Relaxed structures: amorphous Sn46Zn29Mg25 oxide

A learned potential made each cell by melting and quenching, and DFT then relaxed it at 0 K.

A cell of the glass, with its volume free (Mg10O60Sn19Zn12), relaxed in r2SCAN+rVV10:
101
Lattice="10.7324 0 0 0 10.7324 0 0 0 10.7324" pbc="T T T"
O 6.956 2.639 0.107
Mg 10.633 3.021 0.119
Sn 1.198 8.045 0.143
O 1.048 10.143 0.146
Sn 3.366 10.285 0.39
Sn 5.978 6.622 0.579
O 10.152 7.296 0.636
O 1.917 6.229 0.831
O 8.714 9.414 1.057
Mg 5.862 1.406 1.185
O 5.629 4.775 1.409
Mg 0.106 5.468 1.403
Zn 8.948 0.55 1.543
Sn 7.629 4.274 1.489
O 2.519 8.756 1.53
O 2.607 1.086 1.586
O 1.066 3.597 1.646
Sn 3.017 3.267 1.815
O 9.503 3.768 1.787
O 4.892 10.515 1.899
O 7.707 6.434 1.952
O 5.021 7.55 2.022
Zn 3.156 6.865 2.333
Zn 1.115 10.464 2.261
Sn 9.251 7.922 2.376
O 7.382 1.18 2.456
O 4.744 2.473 2.542
Zn 6.005 9.125 2.704
O 10.402 0.986 2.854
O 3.325 4.882 2.995
O 10.293 6.346 3.191
O 10.692 9.085 3.313
Sn 3.775 0.852 3.392
Sn 0.175 2.867 3.383
O 7.083 3.916 3.406
Mg 5.207 4.582 3.413
O 7.758 8.674 3.508
O 2.285 2.425 3.815
Zn 7.104 6.878 3.861
O 2.378 10.331 3.933
Sn 7.495 2.115 4.188
O 2.653 7.273 4.231
O 5.325 9.126 4.615
Zn 9.758 10.623 4.56
Mg 2.665 4.187 4.74
O 0.732 4.353 4.686
O 5.511 6.203 4.677
O 9.409 2.607 4.767
Sn 1.352 8.733 4.844
O 5.209 1.077 4.883
O 7.963 0.329 5.159
Sn 10.156 5.779 5.158
O 8.246 6.071 5.198
Sn 4.247 7.649 5.427
O 4.332 4.081 5.745
O 0.403 10.248 5.799
O 6.919 3.039 5.888
Zn 6.783 5.026 5.89
Sn 6.338 10.244 5.938
O 0.326 7.354 6.024
O 2.918 9.068 6.223
Mg 2.134 0.192 6.493
Sn 5.085 2.387 6.561
Zn 9.179 2.817 6.729
O 3.211 1.73 7.083
O 9.925 4.787 7.05
O 4.054 6.948 7.266
O 6.047 8.97 7.397
O 6.06 0.856 7.458
Mg 4.35 5.063 7.593
O 6.656 5.617 7.709
O 9.598 1.302 7.938
Zn 10.61 7.858 7.856
Mg 2.885 8.57 8.157
O 7.986 3.327 8.283
O 2.519 4.455 8.325
Zn 0.668 4.553 8.311
Zn 5.82 7.268 8.327
O 1.88 10.389 8.324
O 4.944 3.317 8.398
O 8.925 7.2 8.637
Sn 8.48 5.25 8.69
O 9.994 9.434 8.902
Mg 5.494 10.276 8.924
Sn 3.15 2.456 9.025
O 1.522 7.386 9.015
Sn 0.282 0.412 9.173
Sn 8.039 1.652 9.296
O 1.229 2.202 9.548
O 4.034 9.105 9.671
O 7.292 10.598 9.722
O 10.195 4.657 9.827
O 4.751 6.01 9.77
Sn 8.418 8.807 9.897
Mg 2.854 5.571 9.981
O 4.354 1.041 10.062
Zn 5.597 4.036 10.095
O 6.609 8.043 10.06
O 7.403 5.252 10.398
O 9.61 1.353 10.599
O 3.474 3.694 10.673

A cell of the glass, with its volume free (Mg10O60Sn19Zn12), relaxed in r2SCAN+rVV10:
101
Lattice="10.7957 0 0 0 10.7957 0 0 0 10.7957" pbc="T T T"
Mg 6.433 8.533 0.03
O 1.033 3.325 0.075
O 2.172 9.224 0.135
O 8.446 2.95 0.175
Zn 4.653 2.789 0.321
Zn 8.736 0.842 0.418
O 10.752 0.65 0.513
O 8.032 9.664 0.521
Sn 2.283 4.899 0.783
Sn 3.66 10.554 0.806
Mg 5.869 6.032 1.437
O 5.091 0.993 1.485
Sn 1.426 1.809 1.474
O 5.615 4.023 1.483
O 3.625 6.326 1.495
O 10.169 7.693 1.67
O 3.011 3.172 1.773
Sn 7.57 3.423 1.933
O 7.745 5.439 2.02
O 6.254 7.897 1.952
Zn 9.041 9.245 2.05
O 7.847 1.355 2.061
O 0.96 5.403 2.135
Sn 9.746 5.706 2.082
O 2.435 0.212 2.258
O 9.537 3.649 2.678
Sn 6.313 0.608 3.068
Zn 4.515 3.542 3.093
Zn 3.317 7.146 3.163
O 0.573 1.544 3.256
Zn 0.253 7.684 3.542
O 10.372 9.617 3.518
O 4.948 9.823 3.515
O 6.527 2.892 3.587
O 7.714 9.86 3.58
Mg 1.479 10.368 3.834
Sn 6.338 8.235 3.884
O 2.034 8.285 3.941
O 10.02 6.174 4.05
O 4.907 6.762 4.237
Sn 10.315 2.79 4.315
O 3.973 3.93 4.822
O 8.834 1.44 4.905
O 5.894 1.06 5.023
O 7.736 7.364 5.031
Sn 9.222 10.281 4.989
O 2.754 0.351 5.184
Mg 8.703 5.729 5.442
Sn 7.278 2.809 5.458
Sn 4.563 10.379 5.507
O 6.848 4.751 5.601
O 9.244 3.795 5.713
O 0.885 2.59 5.82
Sn 4.94 5.425 5.808
Zn 2.258 7.682 5.765
O 6.182 9.193 5.769
O 0.248 10.258 6.026
Mg 2.628 3.733 6.312
O 2.91 5.854 6.334
O 3.688 8.779 6.416
Sn 1.626 0.786 6.793
O 8.591 9.643 6.782
Sn 7.243 7.931 6.954
O 0.908 7.414 7.135
O 6.893 2.085 7.256
Mg 10.541 3.223 7.332
O 5.719 6.654 7.305
Mg 10.314 8.651 7.378
O 2.98 2.122 7.473
O 4.635 4.215 7.499
O 8.89 6.864 7.466
O 4.985 0.064 7.553
Mg 7.01 0.045 7.738
Mg 4.868 2.158 7.808
O 1.319 4.263 7.986
Sn 1.937 6.125 8.176
O 2.209 10.113 8.24
Sn 4.032 9.224 8.333
O 0.55 1.398 8.452
O 9.23 3.71 8.582
O 6.928 8.95 8.704
O 3.568 7.252 8.801
Zn 8.604 5.656 8.944
Sn 5.138 5.505 8.991
O 8.193 0.789 9.215
Sn 7.503 2.742 9.154
Mg 2.13 2.803 9.17
O 6.936 4.701 9.248
O 10.462 9.059 9.354
Zn 8.623 9.646 9.495
O 5.615 2.195 9.604
Sn 1.001 10.596 9.802
O 3.548 4.369 10.008
O 1.567 6.364 10.19
Zn 10.097 3.859 10.342
O 4.717 9.462 10.279
O 5.584 6.767 10.437
O 2.601 1.163 10.505
Zn 10.788 7.472 10.631
O 9.659 5.759 10.663
Zn 3.342 7.574 10.775

A cell of the glass, with its volume free (Mg11O61Sn19Zn12), relaxed in r2SCAN+rVV10:
103
Lattice="10.6812 0 0 0 10.6812 0 0 0 10.6812" pbc="T T T"
O 1.569 3.551 0.133
O 9.483 5.366 0.057
O 7.346 0.458 0.16
O 9.292 2.35 0.175
O 4.303 4.548 0.36
Zn 0.611 5.16 0.738
O 5.007 9.386 0.745
Sn 3.358 2.684 0.834
O 6.707 5.847 0.803
O 1.972 8.858 0.821
O 9.972 10.393 0.87
O 4.809 1.372 0.955
Mg 8.547 6.797 1.018
Mg 8.387 3.994 1.109
O 2.121 0.987 1.305
O 3.373 6.89 1.365
Zn 6.748 9.046 1.701
Sn 8.65 1.099 1.751
Sn 5.07 6.133 1.84
Mg 3.848 10.576 2.009
O 0.666 6.261 2.34
O 7.587 2.664 2.427
O 10.53 3.487 2.384
O 8.553 8.184 2.408
Zn 1.038 2.003 2.631
Sn 1.996 7.801 2.568
O 8.461 5.41 2.681
O 3.007 3.241 2.778
O 7.436 10.524 2.959
O 5.851 7.662 3.115
O 9.967 0.658 3.278
O 3.314 9.19 3.279
O 5.205 5.032 3.422
Sn 10.206 5.006 3.543
O 4.438 0.719 3.679
Mg 6.725 3.88 3.686
Mg 7.575 6.807 3.765
Sn 9.433 9.352 3.795
Zn 3.284 4.941 3.893
O 0.723 8.773 3.927
O 2.968 6.828 4.193
Sn 6.328 0.931 4.307
O 1.682 1.307 4.311
Sn 3.472 2.204 4.717
Sn 4.605 8.351 4.661
O 5.508 2.747 4.791
Zn 1.976 10.186 4.917
O 8.494 7.906 5.003
Mg 10.413 1.32 5.142
O 0.176 5.96 5.131
O 7.734 4.967 5.164
O 7.973 1.674 5.271
O 2.473 3.936 5.326
O 5.994 9.82 5.286
O 10.164 3.363 5.5
Zn 1.647 7.47 5.533
O 9.376 10.254 5.695
O 3.169 9.02 5.963
O 5.268 7.084 6.196
Zn 7.592 9.377 6.2
Sn 8.229 3.317 6.302
Sn 0.891 4.552 6.464
Zn 6.294 5.501 6.475
Zn 9.38 7.084 6.486
O 1.015 0.482 6.624
O 3.672 1.605 6.634
O 0.362 8.269 6.819
O 2.098 6.084 7.098
O 6.53 3.728 7.232
Zn 3.95 6.768 7.616
Sn 10.333 10.097 7.562
Mg 4.916 2.696 7.664
O 8.303 8.392 7.685
Zn 3.732 9.625 7.711
O 10.198 5.798 7.766
Mg 2.288 1.412 8.039
O 1.313 3.445 8.071
O 9.109 3.108 8.174
O 4.381 4.809 8.198
O 7.187 5.99 8.407
O 8.761 0.237 8.513
Sn 0.995 7.266 8.49
O 5.612 9.505 8.475
O 2.847 8.065 8.629
O 6.044 1.503 8.713
Sn 6.749 7.932 8.873
Mg 8.817 4.993 8.966
O 0.714 0.935 9.187
Sn 2.679 4.424 9.255
O 0.108 8.966 9.319
Sn 7.877 1.889 9.376
O 3.523 2.591 9.365
O 3.279 10.624 9.359
Mg 0.105 2.712 9.582
O 5.073 6.981 9.598
Sn 5.83 5.049 9.709
O 1.644 6.017 9.91
Sn 5.249 0.213 10.034
O 7.256 3.728 10.069
Zn 8.845 9.722 10.128
Mg 3.612 8.142 10.479
O 7.715 8.247 10.581
Sn 1.133 10.417 10.671

A cell of the glass, with its volume free (Mg10O60Sn19Zn12), relaxed in r2SCAN+rVV10:
101
Lattice="10.665 0 0 0 10.665 0 0 0 10.665" pbc="T T T"
Zn 2.728 2.015 0.177
O 2.031 5.971 0.229
O 10.311 7.422 0.286
O 7.094 1.147 0.388
O 2.723 8.671 0.426
O 4.958 6.849 0.489
Mg 3.891 5.17 0.637
O 8.188 9.055 0.748
Mg 8.805 2.213 0.805
Zn 5.585 2.328 1.143
O 7.961 6.246 1.084
O 2.475 3.736 1.287
O 2.723 0.808 1.715
O 10.254 4.961 1.683
Sn 6.725 10.15 1.651
O 5.284 4.147 1.758
O 10.495 2.053 1.937
Mg 4.226 7.937 1.888
Sn 9.421 7.968 1.949
O 10.614 9.645 1.891
Mg 1.887 9.694 1.865
Sn 1.472 5.446 2.148
Zn 7.103 4.908 2.267
O 7.996 3.209 2.447
O 5.557 0.957 2.605
Mg 1.792 2.43 2.66
O 3.328 6.187 2.651
O 5.928 8.658 2.662
O 8.078 0.217 3.045
O 0.53 7.186 2.984
Sn 10.089 0.489 3.072
Mg 9.851 3.564 3.122
O 3.246 9.138 3.21
Sn 3.717 0.502 3.501
Sn 4.489 4.33 3.618
Mg 7.09 1.949 3.696
O 1.107 4.066 3.668
O 3.481 2.567 3.776
O 6.138 5.812 3.8
O 8.682 7.69 3.781
O 1.397 0.766 3.897
Zn 6.656 7.658 4.124
Mg 3.095 7.482 4.502
O 9.715 2.092 4.583
O 5.967 3.338 4.697
Sn 10.411 7.564 4.901
O 9.998 9.99 4.863
O 3.428 5.258 5.025
Zn 8.054 10.189 5.135
O 4.426 0.271 5.32
Zn 6.616 5.003 5.528
O 10.64 5.592 5.505
O 7.197 1.183 5.555
Sn 1.678 4.508 5.589
O 1.539 8.022 5.568
Sn 0.45 0.984 5.676
O 6.905 8.776 5.787
Zn 5.373 1.858 5.944
O 4.404 7.576 5.989
Zn 8.498 2.295 6.33
Zn 4.98 9.383 6.272
O 1.457 2.661 6.37
O 7.893 5.975 6.57
O 1.828 0.009 6.77
O 9.668 7.866 6.8
O 5.546 4.82 7.201
Zn 1.139 8.869 7.214
O 9.87 1.105 7.257
O 4.124 2.511 7.312
O 2.291 5.41 7.301
Mg 9.859 5.802 7.263
Sn 7.696 7.868 7.431
O 9.234 3.744 7.451
Sn 4.14 6.313 7.534
Sn 2.545 1.512 7.834
Zn 7.637 4.664 8.119
O 4.985 10.267 8.067
O 6.758 2.14 8.237
O 5.878 7.387 8.428
O 3.019 7.86 8.543
O 7.885 9.597 8.57
Sn 10.062 2.382 8.81
Sn 5.204 3.469 8.751
O 0.254 5.794 8.986
O 0.479 9.01 8.98
O 1.418 2.729 9.122
Zn 1.918 4.659 9.118
O 8.344 6.573 9.105
Sn 6.574 0.364 9.172
O 3.9 4.956 9.28
O 2.651 0.401 9.487
Sn 3.84 9.46 9.564
O 6.6 4.596 9.776
Mg 9.484 9.698 9.832
Sn 1.394 7.532 9.884
O 9.542 0.966 10.048
O 4.581 2.215 10.166
O 9.223 3.638 10.153
Sn 6.587 6.597 10.202
Sn 9.583 5.543 10.542
O 5.513 9.819 10.608

A cell of the glass, with its volume free (Mg10O60Sn19Zn12), relaxed in r2SCAN+rVV10:
101
Lattice="10.6743 0 0 0 10.6743 0 0 0 10.6743" pbc="T T T"
O 9.831 3.71 0.029
Mg 3.607 9.08 0.045
Zn 7.2 8.49 0.226
O 7.4 6.435 0.315
Zn 5.747 0.528 0.524
Zn 5.44 6.249 0.51
O 10.353 9.321 0.524
Sn 3.649 3.448 0.653
O 10.529 6.594 0.852
O 7.485 3.624 1.005
O 7.655 0.887 1.093
Mg 8.832 5.237 1.094
O 0.019 1.051 1.235
Sn 1.74 5.911 1.408
O 2.355 7.805 1.637
O 5.042 1.957 1.73
O 2.435 2.276 1.736
O 3.795 10.074 1.784
O 3.581 5.059 1.891
Mg 9.172 10.465 1.986
Zn 0.537 8.456 2.1
O 7.828 8.903 2.06
O 5.325 7.25 2.172
Sn 7.164 2.302 2.449
O 0.833 4.402 2.479
Sn 0.476 2.378 2.639
Sn 3.511 0.978 2.886
Mg 3.86 8.405 2.934
O 9.137 1.916 3.042
O 8.897 5.31 3.041
Sn 6.731 7.967 3.426
O 6.204 3.742 3.453
Mg 4.74 5.452 3.455
O 10.362 9.606 3.495
O 0.639 6.977 3.635
O 1.608 1.082 3.783
Sn 10.556 5.123 4.133
O 5.404 9.387 4.131
O 6.96 1.276 4.354
Zn 7.614 4.933 4.373
O 3.774 6.897 4.395
O 6.312 6.301 4.503
O 2.643 9.297 4.458
O 0.012 3.177 4.62
Zn 9.679 7.905 4.711
O 4.285 1.087 4.758
O 4.09 4.011 4.75
Zn 8.828 2.086 4.989
O 7.943 8.534 5.023
Sn 0.833 10.337 5.014
Sn 5.638 2.695 5.147
Sn 2.056 7.36 5.136
Mg 6.938 10.197 5.248
O 1.544 5.407 5.578
O 9.497 5.893 5.681
O 7.573 3.459 5.751
Sn 4.107 9.802 5.897
O 10.086 0.816 5.989
O 0.467 8.445 5.955
Mg 5.492 6.694 6.255
Zn 0.397 2.491 6.442
Sn 3.117 4.272 6.435
O 5.54 8.619 6.677
O 2.126 10.576 6.664
O 2.277 2.534 6.772
O 4.943 3.009 7.016
O 2.906 7.856 6.981
Mg 8.345 4.676 7.095
Mg 0.18 5.723 7.094
O 7.488 10.334 7.134
Mg 7.512 8.288 7.21
O 7.178 6.328 7.312
O 4.347 5.547 7.411
O 4.515 0.308 7.524
O 10.181 3.809 7.508
Zn 9.22 0.081 7.691
Zn 1.559 9.058 7.857
O 1.865 5.042 8.053
Sn 2.857 1.215 8.233
Zn 6.124 10.455 8.515
Sn 3.09 6.581 8.634
O 10.559 9.642 8.581
Sn 5.628 3.327 8.831
O 7.55 3.95 8.814
O 9.919 6.009 8.814
Zn 7.661 6.18 9.139
O 1.168 2.022 9.165
O 8.285 8.273 9.193
O 9.337 1.11 9.337
Sn 0.489 3.993 9.29
O 1.51 7.63 9.325
O 6.471 1.621 9.493
O 3.87 2.404 9.542
O 2.379 10.378 9.602
Sn 10.192 7.793 9.805
O 4.19 7.281 10.05
Sn 0.41 0.31 10.113
Sn 8.239 2.468 10.224
O 5.646 9.592 10.219
O 5.021 4.537 10.298
O 2.005 4.586 10.561

A cell of the glass, with its volume free (Mg11O61Sn19Zn12), relaxed in r2SCAN+rVV10:
103
Lattice="10.7979 0 0 0 10.7979 0 0 0 10.7979" pbc="T T T"
O 2.124 7.639 0.011
O 8.45 2.182 0.07
O 2.213 2.852 0.055
Sn 4.387 10.448 0.065
Zn 4.069 3.494 0.214
O 6.399 9.818 0.326
O 0.328 5.237 0.379
O 5.675 6.352 0.542
O 9.024 7.788 0.484
Sn 6.961 7.836 0.609
Mg 9.725 9.648 0.587
Sn 1.583 0.974 0.694
O 8.175 5.277 0.715
Mg 6.581 2.048 0.777
Mg 3.844 6.867 0.757
O 0.771 9.962 1.222
O 3.902 8.904 1.32
O 5.406 3.438 1.601
Zn 1.257 3.934 1.58
Sn 9.743 6.149 1.634
O 3.484 0.794 1.777
Zn 9.373 1.571 1.768
Sn 1.817 8.331 1.85
Zn 6.583 4.961 1.871
O 0.527 1.999 2.056
O 9.09 10.431 2.31
O 6.511 0.909 2.44
O 2.825 6.526 2.405
O 6.923 8.108 2.542
O 0.04 7.643 2.659
Zn 4.495 2.228 2.851
O 8.544 2.865 2.868
O 2.766 3.528 2.974
O 0.188 4.993 2.997
Zn 4.005 10.079 2.974
O 8.478 5.763 3.247
Sn 7.281 10.009 3.233
O 2.326 9.283 3.527
Zn 1.588 1.978 3.721
O 5.432 5.44 3.698
Mg 10.214 9.32 3.736
Sn 3.4 5.24 3.804
Mg 7.255 1.961 4.041
Sn 9.499 4.133 4.066
O 5.426 9.657 4.112
Mg 7.464 7.087 4.214
O 5.471 2.542 4.495
Mg 0.506 6.432 4.481
O 8.465 8.801 4.499
O 0.226 0.031 4.819
O 2.789 0.968 4.878
O 0.157 2.867 4.85
O 7.348 0.325 5.136
O 8.03 3.45 5.308
Sn 5.983 4.285 5.343
O 2.279 6.016 5.274
O 0.595 8.2 5.33
Sn 2.013 9.879 5.388
O 3.924 4.207 5.685
O 9.957 5.349 5.729
O 7.07 5.993 5.861
Sn 5.5 10.478 5.926
Sn 10.762 1.47 6.184
O 3.78 9.362 6.234
Mg 3.394 2.249 6.303
Zn 8.517 9.74 6.255
O 4.817 1.147 7.043
Sn 8.505 4.583 6.981
Sn 3.107 5.413 7.124
O 6.62 9.209 7.063
O 6.463 3.761 7.221
O 9.46 0.533 7.252
O 1.576 1.829 7.316
Sn 0.326 7.97 7.298
O 1.225 9.77 7.302
O 9.152 8.248 7.366
Mg 6.75 7.077 7.487
O 4.809 6.42 7.82
O 2.275 7.201 7.852
Zn 3.828 8.374 7.935
O 3.776 3.363 8.13
O 1.494 4.751 8.198
O 9.224 3.212 8.338
O 7.099 1.02 8.539
Sn 5.58 2.411 8.473
O 8.1 5.72 8.528
Zn 1.438 0.25 8.618
Zn 1.959 3.007 8.924
Sn 6.83 9.867 9.043
Sn 9.088 1.307 9.143
O -0.001 7.133 9.067
O 4.792 9.551 9.08
Mg 8.938 7.384 9.204
O 7.028 7.868 9.358
Zn 5.321 5.469 9.499
O 8.781 10.133 9.709
O 6.213 3.781 9.849
Sn 1.528 6.067 9.765
O 0.188 1.111 9.882
Mg 8.204 4.152 9.939
O 2.612 0.041 10.063
O 5.076 1.489 10.32
O 3.416 5.326 10.316
